Relaxed structures: Fm-3m LiI(100) on Pm-3m Mg3NF3(100)

5 cells of LiI(100) on 5 of Mg3NF3(100), with [03-1] along [012]; the film is strained by −0.9% and −0.9% in the plane and +0.9% along its normal. The learned potential PET-MAD placed the film on the substrate, for up to three pairs of terminations. DFT then relaxed up to 6 Å on each side of the interface, with the rest of the substrate held and the rest of the film rigid, and the same atoms of each slab alone.

The interface (75 F, 35 I, 35 Li, 75 Mg and 25 N atoms), relaxed in r2SCAN+rVV10:
245
Lattice="4.1812 8.3625 0 -8.3625 4.1812 0 0 0 53.76" pbc="T T F"
Mg -2.095 2.087 6.848
F -0.005 2.088 6.779
F -6.278 4.179 6.778
F -2.097 4.179 6.778
F 2.084 4.179 6.778
Mg -6.276 6.268 6.848
F -4.186 6.27 6.779
Mg -2.095 6.268 6.848
F -0.005 6.27 6.779
Mg 2.087 6.268 6.848
F -2.097 8.361 6.778
F 2.084 8.361 6.778
Mg -2.095 10.449 6.848
F -4.186 10.451 6.779
F -0.005 10.451 6.779
N -2.094 2.088 8.901
Mg -0.004 2.087 8.875
Mg -6.277 4.179 8.874
F -4.185 4.179 8.913
Mg -2.096 4.179 8.874
F -0.004 4.179 8.913
Mg 2.085 4.179 8.874
N -6.275 6.269 8.901
Mg -4.185 6.269 8.875
N -2.094 6.269 8.901
Mg -0.004 6.269 8.875
N 2.087 6.269 8.901
F -4.185 8.361 8.913
Mg -2.096 8.36 8.874
F -0.004 8.36 8.913
Mg 2.085 8.36 8.874
F 4.178 8.361 8.913
Mg -4.185 10.45 8.875
Mg -0.004 10.45 8.875
N -2.094 10.451 8.901
Mg -2.092 2.089 10.992
F -0.002 2.089 10.993
F -6.276 4.18 10.993
F -2.094 4.18 10.993
F 2.087 4.18 10.993
Mg -6.273 6.271 10.992
F -4.183 6.27 10.993
Mg -2.092 6.271 10.992
F -0.002 6.271 10.993
Mg 2.089 6.271 10.992
F -2.094 8.361 10.993
F 2.087 8.361 10.993
F -4.183 10.452 10.993
Mg -2.092 10.452 10.992
F -0.002 10.452 10.993
F 0 0 13.088
Mg -4.181 2.091 13.088
N -2.091 2.091 13.088
Mg 0 2.091 13.088
Mg -6.272 4.181 13.088
F -4.181 4.181 13.088
Mg -2.091 4.181 13.088
F 0 4.181 13.088
Mg 2.091 4.181 13.088
N -6.272 6.272 13.088
Mg -4.181 6.272 13.088
N -2.091 6.272 13.088
Mg 0 6.272 13.088
N 2.091 6.272 13.088
F -4.181 8.362 13.088
Mg -2.091 8.363 13.088
F 0 8.363 13.088
Mg 2.091 8.362 13.088
Mg -4.181 10.453 13.088
N -2.091 10.453 13.088
F -4.181 2.091 15.179
Mg -2.091 2.091 15.179
F 0 2.091 15.179
F -6.272 4.181 15.179
F -2.091 4.181 15.179
F 2.091 4.181 15.179
Mg -6.272 6.272 15.179
F -4.181 6.272 15.179
Mg -2.091 6.272 15.179
F 0 6.272 15.179
Mg 2.091 6.272 15.179
F -2.091 8.363 15.179
F 2.091 8.362 15.179
F -4.181 10.453 15.179
Mg -2.091 10.453 15.179
F 0 0 17.269
Mg -4.181 2.091 17.269
N -2.091 2.091 17.269
Mg 0 2.091 17.269
Mg -6.272 4.181 17.269
F -4.181 4.181 17.269
Mg -2.091 4.181 17.269
F 0 4.181 17.269
Mg 2.091 4.181 17.269
N -6.272 6.272 17.269
Mg -4.181 6.272 17.269
N -2.091 6.272 17.269
Mg 0 6.272 17.269
N 2.091 6.272 17.269
F -4.181 8.362 17.269
Mg -2.091 8.363 17.269
F 0 8.363 17.269
Mg 2.091 8.362 17.269
Mg -4.181 10.453 17.269
N -2.091 10.453 17.269
F -4.181 2.091 19.36
Mg -2.091 2.091 19.36
F 0 2.091 19.36
F -6.272 4.181 19.36
F -2.091 4.181 19.36
F 2.091 4.181 19.36
Mg -6.272 6.272 19.36
F -4.181 6.272 19.36
Mg -2.091 6.272 19.36
F 0 6.272 19.36
Mg 2.091 6.272 19.36
F -2.091 8.363 19.36
F 2.091 8.362 19.36
F -4.181 10.453 19.36
Mg -2.091 10.453 19.36
N -2.092 6.263 21.446
Mg 0.005 6.27 21.445
Mg -2.09 8.364 21.443
Mg -4.184 10.454 21.446
N -2.088 10.463 21.449
F -0.001 0.004 21.466
Mg -4.173 2.093 21.465
N -2.078 2.091 21.475
Mg 0.001 2.09 21.46
Mg -6.273 4.188 21.459
F -4.18 4.181 21.467
Mg -2.088 4.174 21.456
F 0.002 4.177 21.466
N -6.282 6.27 21.476
Mg -4.188 6.27 21.463
N 2.092 6.272 21.458
Mg -6.273 8.357 21.472
F -4.184 8.359 21.454
F 0.004 8.366 21.454
Mg 2.094 8.367 21.469
Mg -2.062 6.262 23.514
F 0.017 6.255 23.517
Mg 2.096 6.273 23.55
F -2.09 8.364 23.486
F -4.194 10.472 23.525
Mg -2.122 10.47 23.524
F -4.147 2.115 23.558
Mg -2.065 2.095 23.601
F -2.063 4.147 23.584
F 2.068 4.136 23.595
F -6.296 4.213 23.596
F -4.214 6.247 23.556
Mg -6.292 6.26 23.606
F 2.118 8.407 23.596
F 0.003 2.089 23.692
Mg -4.12 6.275 25.605
N -2.063 6.295 25.56
Mg 0.007 6.295 25.64
N 2.09 6.272 25.612
F -4.176 8.342 25.623
Mg -2.089 8.36 25.551
F -0.001 8.38 25.618
N -2.114 10.425 25.575
Mg -0.056 10.448 25.604
Mg -6.269 4.122 25.743
F -4.175 4.181 25.735
Mg -2.084 4.238 25.698
Mg 2.069 8.329 25.717
Mg -6.247 8.395 25.711
Mg -4.187 10.427 25.667
N -2.129 2.109 25.817
Mg 0.005 2.093 25.835
N -6.225 6.257 25.827
F -0.009 0.011 25.922
F 0.011 4.173 25.878
Li -2.343 2.157 27.829
Li -5.991 6.199 27.861
I -5.872 3.171 28.945
I 0.886 8.066 28.911
I -5.016 8.866 28.902
I -2.448 5.505 28.993
I 0.004 2.229 29.114
Li -2.103 8.435 29.3
Li 0.341 5.199 29.363
Li -4.485 11.729 29.36
Li -5.716 3.149 31.912
Li -2.603 5.472 31.889
I -2.884 2.614 32.125
I 0.45 5.182 32.111
I -5.438 6.004 32.13
I 3.782 7.617 32.105
Li 0.874 8.152 32.132
I -2.063 8.505 32.057
Li -5.006 8.824 32.119
Li 0.021 2.219 32.188
I 0.025 2.219 35.101
Li -2.902 2.637 35.101
I -5.829 3.056 35.101
Li 0.443 5.146 35.101
I -2.484 5.564 35.101
Li -5.411 5.982 35.101
Li 3.788 7.655 35.101
I 0.861 8.073 35.101
Li -2.066 8.491 35.101
I -4.993 8.909 35.101
Li 0.025 2.219 38.112
I -2.902 2.637 38.112
Li -5.829 3.056 38.112
I 0.443 5.146 38.112
Li -2.484 5.564 38.112
I -5.411 5.982 38.112
I 3.788 7.655 38.112
Li 0.861 8.073 38.112
I -2.066 8.491 38.112
Li -4.993 8.909 38.112
I 0.025 2.219 41.122
Li -2.902 2.637 41.122
I -5.829 3.056 41.122
Li 0.443 5.146 41.122
I -2.484 5.564 41.122
Li -5.411 5.982 41.122
Li 3.788 7.655 41.122
I 0.861 8.073 41.122
Li -2.066 8.491 41.122
I -4.993 8.909 41.122
I -2.895 2.638 44.056
I 0.45 5.146 44.056
I -5.404 5.983 44.056
I 3.795 7.655 44.056
I -2.059 8.491 44.056
Li 0.041 2.228 44.192
Li -5.813 3.065 44.192
Li -2.468 5.573 44.192
Li 0.877 8.082 44.192
Li -4.977 8.918 44.192
Li -2.902 2.642 46.857
Li 0.443 5.15 46.857
Li -5.41 5.987 46.857
Li 3.788 7.659 46.857
Li -2.065 8.495 46.857
I 0.026 2.219 47.134
I -5.827 3.055 47.134
I -2.482 5.564 47.134
I 0.863 8.072 47.134
I -4.991 8.909 47.134

The strained slab of Fm-3m LiI(100) alone (35 I and 35 Li atoms), relaxed in r2SCAN+rVV10:
70
Lattice="4.1812 8.3625 0 -8.3625 4.1812 0 0 0 32" pbc="T T F"
I 0.031 2.212 6.98
I -5.817 3.053 6.97
I -2.475 5.564 6.965
I 0.869 8.064 6.973
I -4.984 8.899 6.975
Li -2.929 2.645 7.268
Li 0.442 5.141 7.26
Li -5.395 5.981 7.271
Li 3.793 7.65 7.26
Li -2.062 8.497 7.261
Li 0.028 2.22 9.902
Li -5.828 3.056 9.904
Li -2.477 5.565 9.905
Li 0.866 8.072 9.9
Li -4.987 8.911 9.905
I -2.903 2.633 10.063
I 0.448 5.141 10.065
I -5.401 5.976 10.066
I 3.794 7.65 10.065
I -2.059 8.485 10.064
I 0.028 2.213 13.002
Li -2.899 2.632 13.002
I -5.826 3.05 13.002
Li 0.446 5.14 13.002
I -2.481 5.558 13.002
Li -5.408 5.976 13.002
Li 3.791 7.649 13.002
I 0.864 8.067 13.002
Li -2.063 8.485 13.002
I -4.99 8.903 13.002
Li 0.028 2.213 16.012
I -2.899 2.632 16.012
Li -5.826 3.05 16.012
I 0.446 5.14 16.012
Li -2.481 5.558 16.012
I -5.408 5.976 16.012
I 3.791 7.649 16.012
Li 0.864 8.067 16.012
I -2.063 8.485 16.012
Li -4.99 8.903 16.012
I 0.028 2.213 19.023
Li -2.899 2.632 19.023
I -5.826 3.05 19.023
Li 0.446 5.14 19.023
I -2.481 5.558 19.023
Li -5.408 5.976 19.023
Li 3.791 7.649 19.023
I 0.864 8.067 19.023
Li -2.063 8.485 19.023
I -4.99 8.903 19.023
I -2.892 2.632 21.957
I 0.453 5.141 21.957
I -5.401 5.977 21.957
I 3.798 7.649 21.957
I -2.056 8.486 21.957
Li 0.044 2.223 22.093
Li -5.81 3.059 22.093
Li -2.465 5.567 22.093
Li 0.88 8.076 22.093
Li -4.974 8.912 22.093
Li -2.899 2.636 24.757
Li 0.446 5.145 24.757
Li -5.407 5.981 24.757
Li 3.791 7.653 24.757
Li -2.063 8.49 24.757
I 0.029 2.213 25.035
I -5.825 3.049 25.035
I -2.48 5.558 25.035
I 0.865 8.066 25.035
I -4.988 8.903 25.035

The interface (75 F, 35 I, 35 Li, 75 Mg and 25 N atoms), relaxed in r2SCAN+rVV10:
245
Lattice="4.1812 8.3625 0 -8.3625 4.1812 0 0 0 53.76" pbc="T T F"
F -4.186 4.178 6.787
F -0.005 4.178 6.787
F -4.186 8.36 6.787
F -0.005 8.36 6.787
F 4.177 8.36 6.787
N -2.096 2.088 7.036
Mg -0.005 2.087 6.997
Mg -6.277 4.178 6.998
Mg -2.096 4.178 6.998
Mg 2.086 4.178 6.998
N -6.277 6.269 7.036
Mg -4.186 6.269 6.997
N -2.096 6.269 7.036
Mg -0.005 6.269 6.997
N 2.085 6.269 7.036
Mg -2.096 8.359 6.998
Mg 2.086 8.359 6.998
Mg -4.186 10.45 6.997
Mg -0.005 10.45 6.997
N -2.096 10.45 7.036
Mg -2.095 2.088 9.128
F -0.003 2.087 9.134
F -6.277 4.179 9.135
F -2.095 4.179 9.135
F 2.086 4.179 9.135
Mg -6.276 6.269 9.128
F -4.184 6.269 9.134
Mg -2.095 6.269 9.128
F -0.003 6.269 9.134
Mg 2.086 6.269 9.128
F -2.096 8.36 9.135
F 2.086 8.36 9.135
F -4.184 10.45 9.134
F -0.003 10.45 9.134
Mg -2.095 10.45 9.128
F 0 0 11.241
N -2.091 2.09 11.236
Mg -0.001 2.089 11.229
Mg -6.272 4.18 11.228
F -4.182 4.181 11.241
Mg -2.091 4.18 11.228
F 0 4.181 11.241
Mg 2.09 4.18 11.228
N -6.272 6.271 11.236
Mg -4.182 6.27 11.229
N -2.091 6.271 11.236
Mg -0.001 6.27 11.229
N 2.09 6.271 11.236
F -4.182 8.362 11.241
Mg -2.091 8.361 11.228
F 0 8.362 11.241
Mg 2.091 8.361 11.228
Mg -4.182 10.451 11.229
N -2.091 10.452 11.236
Mg -0.001 10.451 11.229
F -4.181 2.091 13.331
Mg -2.091 2.091 13.331
F 0 2.091 13.331
F -6.272 4.181 13.331
F -2.091 4.181 13.331
F 2.091 4.181 13.331
Mg -6.272 6.272 13.331
F -4.181 6.272 13.331
Mg -2.091 6.272 13.331
F 0 6.272 13.331
Mg 2.091 6.272 13.331
F -2.091 8.363 13.331
F 2.091 8.362 13.331
F -4.181 10.453 13.331
Mg -2.091 10.453 13.331
F 0 0 15.422
Mg -4.181 2.091 15.422
N -2.091 2.091 15.422
Mg 0 2.091 15.422
Mg -6.272 4.181 15.422
F -4.181 4.181 15.422
Mg -2.091 4.181 15.422
F 0 4.181 15.422
Mg 2.091 4.181 15.422
N -6.272 6.272 15.422
Mg -4.181 6.272 15.422
N -2.091 6.272 15.422
Mg 0 6.272 15.422
N 2.091 6.272 15.422
F -4.181 8.362 15.422
Mg -2.091 8.363 15.422
F 0 8.363 15.422
Mg 2.091 8.362 15.422
Mg -4.181 10.453 15.422
N -2.091 10.453 15.422
F -4.181 2.091 17.513
Mg -2.091 2.091 17.513
F 0 2.091 17.513
F -6.272 4.181 17.513
F -2.091 4.181 17.513
F 2.091 4.181 17.513
Mg -6.272 6.272 17.513
F -4.181 6.272 17.513
Mg -2.091 6.272 17.513
F 0 6.272 17.513
Mg 2.091 6.272 17.513
F -2.091 8.363 17.513
F 2.091 8.362 17.513
F -4.181 10.453 17.513
Mg -2.091 10.453 17.513
F 0 0 19.603
Mg -4.181 2.091 19.603
N -2.091 2.091 19.603
Mg 0 2.091 19.603
Mg -6.272 4.181 19.603
F -4.181 4.181 19.603
Mg -2.091 4.181 19.603
F 0 4.181 19.603
Mg 2.091 4.181 19.603
N -6.272 6.272 19.603
Mg -4.181 6.272 19.603
N -2.091 6.272 19.603
Mg 0 6.272 19.603
N 2.091 6.272 19.603
F -4.181 8.362 19.603
Mg -2.091 8.363 19.603
F 0 8.363 19.603
Mg 2.091 8.362 19.603
Mg -4.181 10.453 19.603
N -2.091 10.453 19.603
F -4.178 2.091 21.68
Mg -2.074 2.096 21.693
F 0.014 2.098 21.707
F -6.282 4.196 21.702
F -2.081 4.189 21.695
F 2.087 4.182 21.721
Mg -6.272 6.279 21.71
F -4.19 6.278 21.716
Mg -2.088 6.268 21.703
F 0.01 6.263 21.718
Mg 2.086 6.267 21.712
F 2.099 8.349 21.71
F -2.097 8.351 21.69
F -4.2 10.447 21.704
Mg -2.104 10.448 21.685
F -4.191 4.188 23.748
N -2.094 10.441 23.745
Mg -4.181 2.092 23.751
N -2.088 2.104 23.766
Mg -0.007 2.095 23.838
Mg -6.276 4.17 23.787
Mg -2.098 4.19 23.802
F 0.013 4.189 23.843
N -6.28 6.282 23.841
Mg -4.184 6.267 23.84
N -2.088 6.272 23.8
N 2.096 6.259 23.849
Mg -6.271 8.36 23.821
F -4.194 8.353 23.821
Mg -2.083 8.356 23.785
F 0.012 8.356 23.751
Mg 2.093 8.375 23.803
F 4.178 8.361 23.784
Mg -4.176 10.445 23.823
Mg 0.003 6.276 23.851
F -4.191 2.099 25.797
Mg -2.14 2.125 25.814
Mg -2.051 10.423 25.783
F -0.046 2.076 25.941
F -6.26 4.105 25.857
F -2.139 4.186 25.893
Mg -6.29 6.148 25.908
F -4.181 6.225 25.939
Mg -2.095 6.285 25.86
Mg 2.122 6.387 25.915
F -2.051 8.375 25.86
F 2.077 8.431 25.884
F -4.127 10.45 25.914
F 0.001 6.318 25.968
F -6.253 8.334 26.316
Li -6.174 8.316 28.151
I -6.51 5.391 28.92
I 2.619 6.967 28.919
I -0.711 4.483 28.99
I -3.167 7.837 28.967
I 0.162 10.347 29.001
Li -3.602 4.884 29.177
Li -0.293 7.434 29.156
Li -0.988 1.607 29.263
Li -2.883 10.715 29.311
Li -0.628 4.496 31.909
Li -3.246 7.826 31.924
I -1.092 1.531 32.045
I -3.61 4.902 32.046
Li -6.499 5.423 32.041
I -0.276 7.429 32.043
Li 0.162 10.346 31.962
Li 2.608 6.927 32.058
I -6.115 8.262 32.061
I -2.783 10.796 32.05
Li -1.103 1.566 35.035
I -0.685 4.493 35.035
Li -3.612 4.911 35.035
I -6.539 5.329 35.035
I 2.66 7.002 35.035
Li -0.267 7.42 35.035
I -3.194 7.838 35.035
Li -6.121 8.256 35.035
I 0.151 10.347 35.035
Li -2.776 10.765 35.035
I -1.103 1.566 38.045
Li -0.685 4.493 38.045
I -3.612 4.911 38.045
Li -6.539 5.329 38.045
Li 2.66 7.002 38.045
I -0.267 7.42 38.045
Li -3.194 7.838 38.045
I -6.121 8.256 38.045
Li 0.151 10.347 38.045
I -2.776 10.765 38.045
Li -1.103 1.566 41.056
I -0.685 4.493 41.056
Li -3.612 4.911 41.056
I -6.539 5.329 41.056
I 2.66 7.002 41.056
Li -0.267 7.42 41.056
I -3.194 7.838 41.056
Li -6.121 8.256 41.056
I 0.151 10.347 41.056
Li -2.776 10.765 41.056
I -1.096 1.566 43.99
I -3.605 4.911 43.99
I -0.26 7.42 43.99
I -6.114 8.256 43.99
I -2.769 10.765 43.99
Li -0.669 4.502 44.126
Li -6.523 5.338 44.126
Li 2.676 7.011 44.126
Li -3.178 7.847 44.126
Li 0.167 10.356 44.126
Li -1.103 1.57 46.79
Li -3.612 4.915 46.79
Li -0.267 7.424 46.79
Li -6.121 8.26 46.79
Li -2.776 10.769 46.79
I -0.684 4.492 47.068
I -6.538 5.328 47.068
I 2.661 7.001 47.068
I -3.193 7.837 47.068
I 0.152 10.346 47.068
